Relaxed point defects in Ti3SnO8 (Immm)

Each is one defect in a periodic cell, named by the atoms that it adds and removes. Nearby atoms may have rearranged, and its site needn't be the most stable one. Unless it was free, the lattice is the bulk crystal's, which may come from another functional.

Cu in place of one Sn atom (CuO64Sn7Ti24, charge -1, atomic moments summing to 1.9 μB), loosely relaxed in r2SCAN:
96
Lattice="6.0316 6.5645 -6.5685 6.0316 6.5645 6.5685 6.0316 -6.5645 -6.5685" pbc="T T T"
O 10.528 1.982 -9.855
O 13.596 1.985 -9.855
Cu 12.059 3.28 -9.854
Ti 10.558 -0.005 -9.84
O 9.059 0.011 -8.606
O 12.06 3.281 -7.862
O 9.048 3.28 -7.848
O 15.075 3.281 -7.848
O 7.468 -1.31 -6.569
O 10.624 -1.312 -6.566
Sn 9.046 -0.001 -6.569
O 7.47 1.31 -6.572
O 10.625 1.31 -6.571
Ti 7.545 3.273 -6.565
Ti 10.564 3.282 -6.622
Ti 13.544 3.281 -6.618
O 7.469 5.254 -6.574
O 10.624 5.254 -6.572
O 13.5 5.254 -6.573
O 16.655 5.253 -6.575
Ti 7.496 -3.291 -6.505
Ti 6.031 6.551 -6.541
O 6.029 -3.282 -5.276
O 9.042 -3.282 -5.292
O 6.031 3.283 -5.325
O 9.04 3.282 -5.31
O 12.063 3.283 -5.341
O 6.03 0.011 -4.558
O 6.032 6.55 -4.56
O 12.062 6.567 -4.553
O 9.034 -0.014 -4.532
O 9.038 6.575 -4.531
O 15.086 6.574 -4.532
Ti 3.142 -3.285 -3.287
Ti 8.918 -3.274 -3.284
O 4.496 -1.986 -3.284
O 7.561 -1.986 -3.283
Ti 4.531 0 -3.292
Ti 7.526 0.006 -3.301
Ti 10.563 -0.049 -3.27
O 4.46 1.963 -3.287
O 7.602 1.963 -3.285
O 10.481 1.969 -3.288
O 13.644 1.969 -3.286
Sn 6.031 3.282 -3.285
Ti 9.067 3.29 -3.293
Sn 12.064 3.281 -3.285
Ti 15.055 3.28 -3.279
O 4.46 4.599 -3.286
O 7.603 4.599 -3.284
O 10.481 4.592 -3.284
O 13.644 4.593 -3.283
Ti 7.521 6.57 -3.273
Ti 10.559 6.622 -3.293
Ti 13.552 6.616 -3.296
O 10.485 8.529 -3.285
O 13.639 8.528 -3.284
O 3.024 -0.011 -2.038
O 6.029 0.013 -2.012
O 9.039 -0.011 -2.039
O 6.031 6.552 -2.013
O 9.037 6.576 -2.038
O 12.062 6.567 -2.015
O 3.024 3.28 -1.263
O 9.045 3.28 -1.26
O 6.031 3.281 -1.246
O 12.06 3.281 -1.229
O 12.063 9.846 -1.244
Sn 3.014 0 0
Ti 6.03 0 -0.026
Sn 9.046 -0.001 0
O 1.437 1.31 0.001
O 4.592 1.311 0.005
O 7.47 1.309 0.003
O 10.623 1.31 0.002
Ti 4.488 3.281 -0.012
Ti 7.536 3.281 -0.001
Ti 10.547 3.274 0.036
O 7.47 5.254 0.001
O 10.624 5.254 0.002
Ti 6.03 6.561 0.014
Sn 9.046 6.565 -0.001
Ti 12.062 6.554 -0.012
O 7.468 7.874 -0.003
O 10.623 7.875 -0.004
Ti 10.53 9.838 0.005
O 6.034 3.283 1.242
O 9.046 3.281 1.278
O 9.053 9.846 1.258
O 6.032 6.559 2.012
O 9.056 6.552 2.036
Sn 6.031 3.282 3.283
O 4.452 4.599 3.282
O 7.609 4.599 3.284
Ti 7.527 6.509 3.29
O 6.03 6.56 4.549

Cu in place of one Sn atom (CuO64Sn7Ti24, charge -2, atomic moments summing to 1 μB), loosely relaxed in r2SCAN:
96
Lattice="6.0316 6.5645 -6.5685 6.0316 6.5645 6.5685 6.0316 -6.5645 -6.5685" pbc="T T T"
O 10.515 1.975 -9.852
O 13.618 1.969 -9.852
Ti 10.565 0.024 -9.829
Cu 12.054 3.277 -9.849
O 9.054 0.009 -8.599
O 9.044 3.278 -7.837
O 12.054 3.279 -7.76
O 15.076 3.281 -7.839
O 7.468 -1.306 -6.573
O 10.625 -1.311 -6.564
Sn 9.046 -0.002 -6.563
O 7.469 1.307 -6.57
O 10.621 1.306 -6.561
Ti 7.542 3.265 -6.558
Ti 10.568 3.28 -6.61
Ti 13.521 3.278 -6.613
O 7.468 5.257 -6.572
O 10.62 5.255 -6.564
O 13.5 5.256 -6.566
O 16.654 5.254 -6.571
Sn 9.046 6.565 -6.565
Ti 12.061 6.562 -6.566
Sn 15.076 6.563 -6.565
Ti 7.469 -3.295 -6.513
Ti 6.028 6.539 -6.547
O 6.019 -3.282 -5.372
O 9.043 -3.283 -5.297
O 6.031 3.282 -5.32
O 9.019 3.28 -5.293
O 12.061 3.283 -5.305
O 6.027 0.002 -4.56
O 6.032 6.555 -4.561
O 12.063 6.562 -4.557
O 9.036 -0.016 -4.531
O 9.044 6.568 -4.531
O 15.081 6.572 -4.531
Ti 3.151 -3.28 -3.284
Ti 8.904 -3.267 -3.286
O 4.469 -1.972 -3.281
O 7.565 -1.983 -3.28
Ti 4.535 -0.024 -3.287
Ti 7.504 -0.014 -3.306
Ti 10.542 -0.039 -3.254
O 4.462 1.957 -3.285
O 7.597 1.952 -3.282
O 10.476 1.961 -3.286
O 13.648 1.964 -3.284
Sn 6.032 3.28 -3.282
Ti 9.053 3.296 -3.288
Sn 12.064 3.279 -3.285
Ti 15.068 3.283 -3.281
O 4.463 4.606 -3.285
O 7.601 4.603 -3.282
O 10.476 4.592 -3.282
O 13.649 4.597 -3.282
Ti 7.506 6.6 -3.264
Ti 10.54 6.618 -3.292
Ti 13.563 6.612 -3.297
O 10.492 8.522 -3.283
O 13.632 8.523 -3.282
Sn 12.06 9.846 -3.283
O 3.016 -0.008 -2.031
O 6.026 0.003 -2.011
O 9.041 -0.015 -2.032
O 6.029 6.558 -2.01
O 9.043 6.57 -2.032
O 12.063 6.561 -2.012
O 3.044 3.279 -1.275
O 9.026 3.279 -1.269
O 12.058 3.28 -1.262
O 6.03 3.281 -1.246
O 12.063 9.847 -1.241
O 1.438 1.308 -0.002
O 4.592 1.309 0.007
O 7.466 1.306 0.002
O 10.619 1.308 -0.002
Ti 4.47 3.278 -0.01
Ti 7.53 3.28 -0.008
Ti 10.549 3.268 0.037
O 7.468 5.256 0.002
O 10.621 5.258 -0.002
Ti 12.06 6.547 -0.04
Sn 9.044 6.565 0.003
O 7.47 7.873 0.003
O 10.622 7.873 -0.004
Ti 10.514 9.83 0.009
Ti 6.029 6.558 0.056
O 6.035 3.282 1.243
O 9.042 3.279 1.272
O 9.072 9.844 1.275
O 6.032 6.56 2.013
O 9.048 6.555 2.036
O 4.453 4.598 3.283
O 7.603 4.601 3.286
Ti 7.534 6.518 3.299
O 6.027 6.56 4.553

Fe in place of one Sn atom (FeO64Sn7Ti24, charge -2, atomic moments summing to 3.9 μB), loosely relaxed in r2SCAN:
96
Lattice="6.0316 6.5645 -6.5685 6.0316 6.5645 6.5685 6.0316 -6.5645 -6.5685" pbc="T T T"
O 10.477 1.927 -9.855
O 13.651 1.929 -9.854
Ti 10.562 0.014 -9.832
Ti 14.929 3.286 -9.847
O 9.042 -0.013 -8.6
O 9.05 3.28 -7.846
O 12.061 3.28 -7.832
O 15.076 3.28 -7.844
O 7.468 -1.31 -6.56
O 10.622 -1.314 -6.561
Sn 9.047 -0.001 -6.569
O 7.472 1.31 -6.576
O 10.626 1.31 -6.581
Ti 7.543 3.274 -6.578
Ti 10.571 3.282 -6.621
Ti 13.537 3.281 -6.613
O 7.473 5.252 -6.576
O 10.626 5.254 -6.585
O 13.498 5.255 -6.586
O 16.653 5.251 -6.576
Sn 15.078 6.563 -6.568
Ti 7.472 -3.29 -6.49
Ti 6.031 6.549 -6.54
O 6.028 -3.282 -5.301
O 9.041 -3.283 -5.293
O 6.032 3.282 -5.326
O 9.043 3.282 -5.313
O 12.063 3.284 -5.33
O 6.033 0.023 -4.564
O 12.064 0.003 -4.56
O 6.032 6.537 -4.56
O 12.063 6.56 -4.563
O 9.052 0.011 -4.537
O 15.072 6.549 -4.537
O 9.051 6.551 -4.538
Ti 3.168 -3.283 -3.294
Fe 6.029 -3.283 -3.284
O 4.444 -1.929 -3.283
O 7.618 -1.929 -3.281
Ti 10.556 -0.052 -3.261
Ti 4.533 -0.015 -3.3
Ti 7.523 -0.014 -3.306
O 4.457 1.97 -3.287
O 7.608 1.97 -3.284
O 10.486 1.97 -3.288
O 13.642 1.971 -3.285
Sn 6.031 3.282 -3.285
Ti 9.063 3.286 -3.309
Sn 12.063 3.281 -3.284
Ti 15.063 3.283 -3.269
O 4.457 4.593 -3.287
O 7.609 4.592 -3.285
O 10.486 4.591 -3.285
O 13.642 4.591 -3.282
Ti 7.52 6.583 -3.268
Ti 10.554 6.62 -3.302
Ti 13.561 6.618 -3.305
O 10.498 8.523 -3.286
O 13.629 8.522 -3.285
O 3.012 0.013 -2.032
O 6.03 0.026 -2.012
O 9.054 0.013 -2.031
O 12.062 0.002 -2.008
O 6.031 6.539 -2.008
O 9.053 6.552 -2.033
O 12.062 6.56 -2.011
O 3.027 3.28 -1.262
O 9.05 3.28 -1.256
O 6.029 3.282 -1.246
O 12.059 3.279 -1.239
O 12.064 9.846 -1.242
Sn 3.015 0 -0.001
Ti 6.031 0.004 -0.027
O 1.435 1.308 0.013
O 4.59 1.313 0.007
O 7.472 1.31 0.003
O 10.626 1.309 0.016
Ti 4.472 3.282 -0.012
Ti 7.523 3.282 0.004
Ti 10.537 3.275 0.016
O 7.472 5.254 0.003
O 10.625 5.253 0.013
Ti 6.03 6.558 0.033
Sn 9.047 6.565 -0.001
Ti 12.062 6.557 -0.032
O 7.467 7.874 -0.014
O 10.623 7.876 -0.008
Ti 10.524 9.839 0.012
O 6.035 3.282 1.24
O 9.046 3.282 1.274
O 9.052 9.846 1.257
O 9.04 6.576 2.03
Sn 6.032 3.283 3.283
O 4.465 4.604 3.283
O 7.599 4.605 3.284
Ti 7.532 6.51 3.299

Fe in place of one Sn atom (FeO64Sn7Ti24, atomic moments summing to 3.9 μB), loosely relaxed in r2SCAN:
96
Lattice="6.0316 6.5645 -6.5685 6.0316 6.5645 6.5685 6.0316 -6.5645 -6.5685" pbc="T T T"
O 10.639 2.043 -9.851
O 13.489 2.043 -9.851
Ti 9.009 -3.283 -9.802
Ti 10.565 -0.042 -9.832
Fe 12.06 3.279 -9.833
Ti 14.975 3.293 -9.828
O 9.079 0.038 -8.611
O 9.068 3.28 -7.856
O 15.056 3.281 -7.855
O 12.063 3.281 -7.799
O 7.468 -1.31 -6.597
O 10.622 -1.317 -6.559
Sn 9.047 -0.003 -6.569
O 7.474 1.311 -6.576
Ti 7.542 3.271 -6.585
Ti 10.569 3.283 -6.608
Ti 13.542 3.282 -6.578
O 7.475 5.252 -6.577
O 10.626 5.258 -6.551
O 13.499 5.258 -6.552
O 16.653 5.251 -6.579
Ti 7.456 -3.294 -6.489
O 10.627 1.307 -6.547
Ti 6.032 6.544 -6.526
O 6.02 -3.283 -5.336
O 9.022 -3.283 -5.287
O 6.033 3.283 -5.329
O 9.032 3.283 -5.303
O 12.063 3.284 -5.308
O 6.034 0.014 -4.566
O 6.034 6.545 -4.563
O 9.017 -0.043 -4.527
O 9.018 6.604 -4.528
O 12.064 6.585 -4.546
O 15.108 6.602 -4.527
Ti 3.122 -3.283 -3.303
O 4.606 -2.046 -3.281
O 7.456 -2.046 -3.281
Ti 4.538 0.039 -3.303
Ti 7.518 0.041 -3.31
Ti 10.56 -0.046 -3.258
O 4.469 1.959 -3.295
O 7.598 1.96 -3.289
O 10.474 1.959 -3.29
O 13.655 1.959 -3.284
Sn 6.032 3.282 -3.286
Ti 9.083 3.292 -3.313
Sn 12.065 3.281 -3.284
O 4.468 4.604 -3.292
O 7.599 4.603 -3.286
O 10.475 4.603 -3.288
O 13.655 4.603 -3.282
Ti 7.515 6.535 -3.265
Ti 10.556 6.623 -3.307
Ti 13.555 6.617 -3.309
O 10.468 8.54 -3.288
O 13.661 8.538 -3.286
Sn 12.064 9.847 -3.282
O 3.047 -0.037 -2.045
O 6.031 0.022 -2.01
O 9.021 -0.038 -2.044
O 6.032 6.543 -2.008
O 9.021 6.603 -2.045
O 12.063 6.586 -2.029
O 3.052 3.28 -1.286
O 9.035 3.28 -1.276
O 12.056 3.28 -1.259
O 12.067 9.847 -1.251
O 6.029 3.282 -1.245
Sn 3.016 0.003 -0.002
Ti 6.032 0.002 -0.044
Sn 9.046 0 -0.001
O 1.436 1.308 -0.025
O 4.591 1.316 0.009
O 7.473 1.313 0.005
O 10.626 1.307 -0.02
Ti 4.466 3.281 0.002
Ti 7.511 3.282 -0.003
Ti 10.523 3.27 -0.011
O 7.474 5.251 0.004
O 10.625 5.255 -0.023
Ti 6.031 6.561 0.029
Sn 9.047 6.564 -0.002
Ti 12.063 6.551 -0.03
O 7.468 7.871 0.019
O 10.623 7.877 -0.011
Ti 10.522 9.836 0.026
O 6.036 3.283 1.25
O 9.064 3.281 1.282
O 9.063 9.846 1.261
O 6.034 6.542 2.024
O 9.076 6.523 2.04
O 4.434 4.588 3.281
O 7.632 4.589 3.284
Ti 7.529 6.51 3.3
O 6.031 6.541 4.541

Fe in place of one Sn atom (FeO64Sn7Ti24, charge +2, atomic moments summing to 3.7 μB), loosely relaxed in r2SCAN:
96
Lattice="6.0316 6.5645 -6.5685 6.0316 6.5645 6.5685 6.0316 -6.5645 -6.5685" pbc="T T T"
Ti 10.563 -0.042 -9.843
O 10.663 2.05 -9.85
O 13.464 2.05 -9.85
Fe 12.059 3.273 -9.785
Ti 9.01 -3.276 -9.75
O 9.077 0.037 -8.62
O 12.062 3.28 -7.976
O 9.063 3.28 -7.868
O 15.064 3.281 -7.867
O 7.466 -1.317 -6.58
O 10.617 -1.319 -6.567
Sn 9.046 -0.002 -6.577
O 7.475 1.314 -6.583
O 10.634 1.32 -6.576
Ti 7.524 3.267 -6.58
O 7.475 5.246 -6.584
O 10.634 5.245 -6.579
O 13.491 5.244 -6.58
O 16.65 5.246 -6.584
Ti 7.487 -3.297 -6.48
Ti 10.488 3.282 -6.533
Ti 13.625 3.28 -6.522
Ti 6.032 6.538 -6.538
O 12.062 3.283 -5.368
O 9.028 -3.283 -5.272
O 6.032 3.282 -5.333
O 9.047 3.282 -5.323
O 6.029 -3.285 -5.213
O 6.032 0.018 -4.57
O 6.031 6.542 -4.568
O 12.063 6.584 -4.558
O 9.021 -0.04 -4.532
O 9.019 6.6 -4.533
O 15.106 6.6 -4.532
Ti 3.087 -3.265 -3.278
Ti 8.97 -3.258 -3.268
O 4.629 -2.054 -3.28
O 7.435 -2.052 -3.28
Ti 4.534 0.046 -3.307
Ti 7.52 0.046 -3.312
Ti 10.563 -0.031 -3.271
O 4.455 1.97 -3.293
O 7.606 1.969 -3.292
O 10.484 1.968 -3.29
O 13.642 1.963 -3.289
Sn 6.033 3.281 -3.291
Sn 12.068 3.283 -3.28
O 4.456 4.592 -3.29
O 7.605 4.594 -3.288
O 10.484 4.595 -3.289
O 13.642 4.6 -3.287
Ti 7.518 6.53 -3.277
Ti 10.561 6.617 -3.309
Ti 13.552 6.611 -3.311
O 10.46 8.54 -3.289
O 13.666 8.54 -3.288
Ti 9.077 3.295 -3.209
O 3.043 -0.038 -2.053
O 9.022 -0.036 -2.053
O 9.018 6.601 -2.053
O 6.03 0.029 -2.018
O 6.031 6.537 -2.015
O 12.062 6.583 -2.03
O 3.021 3.28 -1.26
O 9.046 3.28 -1.26
O 12.062 9.846 -1.26
O 6.029 3.28 -1.243
O 12.062 3.28 -1.205
Sn 3.013 -0.001 -0.01
Ti 6.032 0.004 -0.047
Sn 9.047 -0.002 -0.008
O 1.433 1.314 -0.009
O 4.585 1.316 0.002
O 7.477 1.315 0.001
O 10.628 1.314 -0.009
Ti 4.5 3.28 0.012
Ti 7.513 3.28 0.008
Ti 10.542 3.268 0.049
O 7.476 5.248 0
O 10.627 5.246 -0.012
Ti 12.062 6.546 -0.028
Ti 6.03 6.556 0.009
Sn 9.048 6.564 -0.009
O 7.459 7.883 -0.009
O 10.62 7.879 -0.015
Ti 10.551 9.832 -0.007
O 9.046 9.846 1.243
O 6.029 3.282 1.251
O 9.063 3.281 1.296
O 6.032 6.545 2.011
O 9.073 6.524 2.036
Sn 6.03 3.279 3.281
O 4.43 4.587 3.281
O 7.633 4.585 3.281
Ti 7.521 6.531 3.29
O 6.03 6.545 4.538

Fe in place of one Sn atom (FeO64Sn7Ti24, charge -4, atomic moments summing to 3.9 μB), loosely relaxed in r2SCAN:
96
Lattice="6.0316 6.5645 -6.5685 6.0316 6.5645 6.5685 6.0316 -6.5645 -6.5685" pbc="T T T"
O 10.476 1.923 -9.855
O 13.653 1.927 -9.855
Ti 10.552 0.009 -9.848
O 9.04 -0.013 -8.588
O 9.036 3.272 -7.86
O 12.06 3.28 -7.858
O 7.463 -1.31 -6.562
O 10.624 -1.315 -6.561
Sn 9.049 -0.003 -6.569
Ti 12.048 -0.008 -6.56
O 7.467 1.309 -6.578
O 10.627 1.309 -6.577
Ti 7.566 3.289 -6.569
Ti 10.587 3.29 -6.618
Ti 13.523 3.273 -6.618
O 7.48 5.247 -6.579
O 10.614 5.251 -6.581
O 13.495 5.253 -6.579
O 16.656 5.252 -6.579
Sn 15.075 6.562 -6.569
Ti 18.084 6.554 -6.563
Ti 7.485 -3.292 -6.509
O 6.027 -3.283 -5.28
O 6.03 3.281 -5.327
O 9.023 3.274 -5.3
O 12.061 3.282 -5.315
O 6.018 0.023 -4.572
O 9.049 0.01 -4.55
O 6.041 6.54 -4.57
O 15.073 6.55 -4.55
O 12.047 6.555 -4.567
O 9.05 6.55 -4.537
Ti 3.168 -3.285 -3.287
Fe 6.029 -3.283 -3.284
Ti 8.892 -3.278 -3.283
O 4.439 -1.929 -3.284
O 7.615 -1.926 -3.284
Ti 4.551 -0.017 -3.289
Ti 7.535 -0.009 -3.29
Ti 10.551 -0.049 -3.28
O 4.462 1.965 -3.286
O 7.599 1.966 -3.286
O 10.481 1.963 -3.285
O 13.643 1.974 -3.286
Sn 6.028 3.283 -3.285
Ti 9.072 3.289 -3.289
Sn 12.052 3.282 -3.285
Ti 15.062 3.278 -3.281
O 4.464 4.6 -3.285
O 7.602 4.594 -3.285
O 10.48 4.595 -3.284
O 13.642 4.591 -3.284
Ti 7.505 6.58 -3.282
Ti 10.562 6.619 -3.288
Ti 13.569 6.611 -3.291
O 10.497 8.524 -3.286
O 13.623 8.518 -3.286
O 3.01 0.014 -2.034
O 6.018 0.024 -2.001
O 9.05 0.012 -2.02
O 6.042 6.541 -1.999
O 9.049 6.553 -2.034
O 12.049 6.556 -2.005
O 3.034 3.286 -1.27
O 9.025 3.273 -1.268
O 12.061 3.279 -1.255
O 9.054 9.852 -1.29
O 6.03 3.28 -1.244
O 12.062 9.845 -1.246
Sn 3.013 -0.002 -0.001
Ti 6.042 0.004 -0.006
O 1.446 1.313 0.01
O 4.58 1.314 0.008
O 7.467 1.311 0.008
O 10.628 1.307 0.008
Ti 4.481 3.273 -0.007
Ti 7.563 3.291 0.001
Ti 10.582 3.289 0.039
O 7.48 5.25 0.007
O 10.614 5.249 0.007
Sn 9.048 6.562 -0.001
Ti 12.069 6.567 -0.011
O 7.477 7.876 -0.009
O 10.611 7.88 -0.01
Ti 10.516 9.836 0.003
O 6.03 3.282 1.243
O 3.021 3.289 1.288
O 9.037 3.274 1.289
O 9.067 9.852 1.268
O 6.044 6.572 2.003
O 9.041 6.577 2.032
Sn 6.03 3.283 3.283
O 4.467 4.607 3.284
O 7.595 4.604 3.284
Ti 7.525 6.509 3.287
O 6.043 6.574 4.565

Fe in place of one Sn atom (FeO64Sn7Ti24, charge -3, atomic moments summing to 4.8 μB), loosely relaxed in r2SCAN:
96
Lattice="6.0316 6.5645 -6.5685 6.0316 6.5645 6.5685 6.0316 -6.5645 -6.5685" pbc="T T T"
O 10.476 1.928 -9.854
O 13.651 1.929 -9.856
Ti 9.027 -3.284 -9.83
Ti 10.556 0.012 -9.831
Ti 14.926 3.284 -9.845
O 9.043 -0.014 -8.589
O 9.049 3.277 -7.847
O 12.062 3.28 -7.832
O 15.074 3.284 -7.845
O 7.465 -1.316 -6.56
O 10.624 -1.319 -6.561
Sn 9.046 -0.002 -6.568
O 7.47 1.316 -6.575
O 10.627 1.314 -6.579
Ti 7.548 3.28 -6.584
Ti 10.574 3.283 -6.624
Ti 13.542 3.28 -6.614
O 7.481 5.245 -6.576
O 10.615 5.248 -6.585
O 13.497 5.249 -6.583
O 16.656 5.245 -6.576
Sn 15.078 6.562 -6.568
Ti 7.475 -3.287 -6.487
Ti 12.057 -0.004 -6.534
Ti 6.026 6.558 -6.541
O 6.026 -3.282 -5.3
O 9.04 -3.278 -5.292
O 6.031 3.281 -5.327
O 9.044 3.279 -5.309
O 12.062 3.283 -5.329
O 6.024 0.027 -4.57
O 6.037 6.534 -4.567
O 12.054 6.559 -4.567
O 9.051 0.012 -4.548
O 9.052 6.548 -4.536
O 15.074 6.548 -4.548
Ti 3.17 -3.284 -3.295
Fe 6.028 -3.283 -3.284
O 4.442 -1.929 -3.281
O 7.616 -1.93 -3.282
Ti 10.548 -0.052 -3.262
Ti 4.55 -0.016 -3.303
Ti 7.533 -0.014 -3.305
O 4.456 1.973 -3.286
O 7.608 1.975 -3.285
O 10.487 1.973 -3.288
O 13.64 1.972 -3.286
Sn 6.032 3.281 -3.285
Ti 9.064 3.284 -3.318
Sn 12.064 3.281 -3.284
O 4.456 4.588 -3.286
O 7.608 4.589 -3.286
O 10.487 4.59 -3.284
O 13.639 4.589 -3.282
Ti 7.509 6.582 -3.268
Ti 10.567 6.619 -3.304
Ti 13.573 6.617 -3.305
O 10.497 8.526 -3.285
O 13.627 8.526 -3.285
O 3.009 0.015 -2.036
O 6.023 0.03 -2.004
O 9.052 0.014 -2.02
O 6.04 6.535 -2.001
O 9.051 6.55 -2.037
O 12.054 6.56 -2.006
O 3.024 3.284 -1.265
O 9.05 3.277 -1.258
O 6.029 3.281 -1.245
O 12.058 3.279 -1.24
O 12.065 9.845 -1.241
Sn 3.014 -0.001 -0.002
Ti 6.036 0.003 -0.028
O 1.446 1.314 0.013
O 4.581 1.319 0.007
O 7.47 1.316 0.004
O 10.627 1.313 0.015
Ti 4.473 3.28 -0.009
Ti 7.533 3.283 0.001
Ti 10.539 3.281 0.015
O 7.481 5.246 0.003
O 10.616 5.248 0.012
Sn 9.046 6.564 -0.002
Ti 12.067 6.562 -0.034
O 7.477 7.879 -0.013
O 10.613 7.882 -0.009
Ti 10.52 9.842 0.017
O 6.034 3.282 1.238
O 9.046 3.278 1.275
O 9.05 9.85 1.261
O 6.038 6.567 2.004
O 9.042 6.578 2.033
Sn 6.031 3.282 3.282
O 4.466 4.6 3.284
O 7.597 4.602 3.283
Ti 7.524 6.508 3.3
O 6.04 6.568 4.564

Fe in place of one Sn atom (FeO64Sn7Ti24, charge -1, atomic moments summing to 4.9 μB), loosely relaxed in r2SCAN:
96
Lattice="6.0316 6.5645 -6.5685 6.0316 6.5645 6.5685 6.0316 -6.5645 -6.5685" pbc="T T T"
O 10.518 1.98 -9.856
O 13.611 1.98 -9.85
Ti 9.042 -3.283 -9.787
Ti 10.559 0.019 -9.8
Ti 14.995 3.286 -9.815
O 9.054 0.007 -8.603
O 9.045 3.28 -7.846
O 12.062 3.279 -7.845
O 7.469 -1.311 -6.571
O 10.623 -1.314 -6.564
Sn 9.047 -0.001 -6.568
O 7.471 1.31 -6.569
O 10.625 1.31 -6.571
Ti 7.535 3.276 -6.615
Ti 10.579 3.283 -6.646
Ti 13.555 3.282 -6.582
O 7.472 5.252 -6.567
O 10.625 5.253 -6.578
O 13.499 5.254 -6.58
O 16.655 5.251 -6.57
Sn 15.079 6.563 -6.568
Ti 7.457 -3.287 -6.457
Ti 6.031 6.556 -6.481
O 6.036 -3.281 -5.28
O 9.044 -3.283 -5.292
O 6.031 3.28 -5.324
O 9.049 3.282 -5.309
O 12.065 3.285 -5.334
O 15.077 3.282 -5.313
O 6.033 0.006 -4.553
O 6.035 6.553 -4.55
O 12.064 6.566 -4.555
O 9.042 -0.01 -4.533
O 9.046 6.57 -4.535
O 15.078 6.567 -4.534
Ti 9.051 3.285 -3.381
Ti 3.106 -3.283 -3.329
Fe 6.029 -3.283 -3.284
O 4.486 -1.983 -3.281
O 7.579 -1.981 -3.276
Ti 4.528 -0.021 -3.334
Ti 7.528 -0.023 -3.338
O 4.455 1.964 -3.289
O 7.614 1.965 -3.285
O 10.49 1.964 -3.291
O 13.64 1.967 -3.284
Sn 6.033 3.281 -3.286
Sn 12.061 3.281 -3.283
O 4.455 4.598 -3.292
O 7.614 4.597 -3.288
O 10.49 4.598 -3.284
O 13.64 4.596 -3.277
Ti 10.555 6.591 -3.335
Ti 13.562 6.594 -3.339
O 10.487 8.53 -3.283
O 13.64 8.529 -3.283
Ti 10.556 -0.024 -3.228
Ti 7.528 6.592 -3.234
O 3.018 -0.006 -2.035
O 6.03 0.014 -2.018
O 9.049 -0.004 -2.034
O 6.03 6.553 -2.016
O 9.045 6.569 -2.036
O 12.063 6.566 -2.015
O 3.036 3.28 -1.27
O 9.052 3.28 -1.255
O 9.05 9.846 -1.273
O 6.028 3.282 -1.249
O 12.055 3.278 -1.232
O 12.069 9.847 -1.247
Ti 6.03 0.006 -0.087
Ti 12.063 6.556 -0.086
Sn 3.015 -0.001 -0.001
O 1.437 1.308 0.003
O 4.591 1.312 0.003
O 7.471 1.309 0
O 10.626 1.31 0.013
Ti 4.466 3.282 0.002
Ti 7.505 3.283 -0.007
Ti 10.501 3.277 -0.042
O 7.47 5.254 0.001
O 10.625 5.252 0.007
Sn 9.047 6.564 -0.001
O 7.468 7.874 -0.007
O 10.624 7.875 -0.004
Ti 10.528 9.841 0.044
Ti 6.03 6.56 0.086
O 6.035 3.28 1.242
O 9.039 3.282 1.275
O 6.035 6.561 2.015
O 9.05 6.557 2.034
Sn 6.031 3.282 3.282
O 4.455 4.597 3.282
O 7.609 4.597 3.283
Ti 7.532 6.533 3.334
O 6.031 6.56 4.555

Fe in place of one Sn atom (FeO64Sn7Ti24, charge +1, atomic moments summing to 2.9 μB), loosely relaxed in r2SCAN:
96
Lattice="6.0316 6.5645 -6.5685 6.0316 6.5645 6.5685 6.0316 -6.5645 -6.5685" pbc="T T T"
Ti 10.566 -0.048 -9.833
O 13.473 2.05 -9.843
O 10.659 2.051 -9.848
Fe 12.059 3.278 -9.771
Ti 14.993 3.299 -9.818
Ti 9.008 -3.285 -9.735
O 9.078 0.035 -8.617
O 12.06 3.281 -7.96
O 9.061 3.28 -7.865
O 15.067 3.282 -7.864
O 7.466 -1.314 -6.583
O 10.62 -1.319 -6.563
Sn 9.048 -0.002 -6.574
O 7.477 1.315 -6.579
O 10.633 1.315 -6.569
Ti 7.528 3.271 -6.607
Ti 10.506 3.283 -6.567
O 7.477 5.248 -6.58
O 10.633 5.25 -6.573
O 13.493 5.249 -6.576
O 16.653 5.247 -6.582
Ti 13.615 3.281 -6.53
Ti 6.034 6.548 -6.52
Ti 7.44 -3.295 -6.432
O 12.063 3.284 -5.366
O 9.024 -3.282 -5.276
O 6.034 3.283 -5.335
O 9.057 3.284 -5.322
O 15.073 3.282 -5.33
O 6.032 -3.284 -5.206
O 6.035 0.019 -4.567
O 6.035 6.54 -4.563
O 12.065 6.585 -4.553
O 9.021 -0.042 -4.529
O 9.021 6.602 -4.529
O 15.107 6.601 -4.529
Ti 3.105 -3.283 -3.311
O 4.626 -2.055 -3.279
O 7.441 -2.051 -3.274
Ti 4.538 0.042 -3.312
Ti 7.519 0.04 -3.318
Ti 10.564 -0.037 -3.259
O 4.458 1.969 -3.299
O 7.61 1.969 -3.295
O 10.487 1.967 -3.293
O 13.644 1.962 -3.286
Sn 6.035 3.282 -3.294
Ti 9.079 3.295 -3.281
Sn 12.072 3.281 -3.281
O 4.457 4.592 -3.295
O 7.611 4.595 -3.29
O 10.489 4.597 -3.291
O 13.644 4.6 -3.284
Ti 7.514 6.539 -3.264
Ti 10.56 6.62 -3.316
Ti 13.552 6.609 -3.316
O 10.463 8.544 -3.289
O 13.667 8.542 -3.288
O 3.046 -0.036 -2.051
O 9.025 -0.034 -2.05
O 9.023 6.599 -2.05
O 6.031 0.033 -2.018
O 6.032 6.533 -2.014
O 12.064 6.583 -2.03
O 3.035 3.279 -1.268
O 9.051 3.28 -1.268
O 12.065 9.846 -1.259
O 6.026 3.281 -1.249
O 12.058 3.28 -1.206
Ti 6.033 0.002 -0.059
Sn 3.015 0.001 -0.006
Sn 9.046 -0.003 -0.005
O 1.433 1.311 -0.011
O 4.588 1.318 0.005
O 7.477 1.315 0
O 10.628 1.312 -0.007
Ti 4.464 3.281 0.014
Ti 7.484 3.282 -0.004
Ti 10.494 3.27 -0.008
O 7.477 5.249 0
O 10.628 5.25 -0.011
Ti 12.065 6.544 -0.037
Ti 6.032 6.561 0.028
Sn 9.047 6.566 -0.006
O 7.462 7.879 -0.004
O 10.621 7.88 -0.014
Ti 10.546 9.835 0.014
O 6.031 3.282 1.248
O 9.059 3.281 1.288
O 6.034 6.543 2.017
O 9.075 6.523 2.038
Sn 6.033 3.281 3.28
O 4.431 4.585 3.28
O 7.636 4.584 3.281
Ti 7.525 6.516 3.301
O 6.032 6.543 4.54
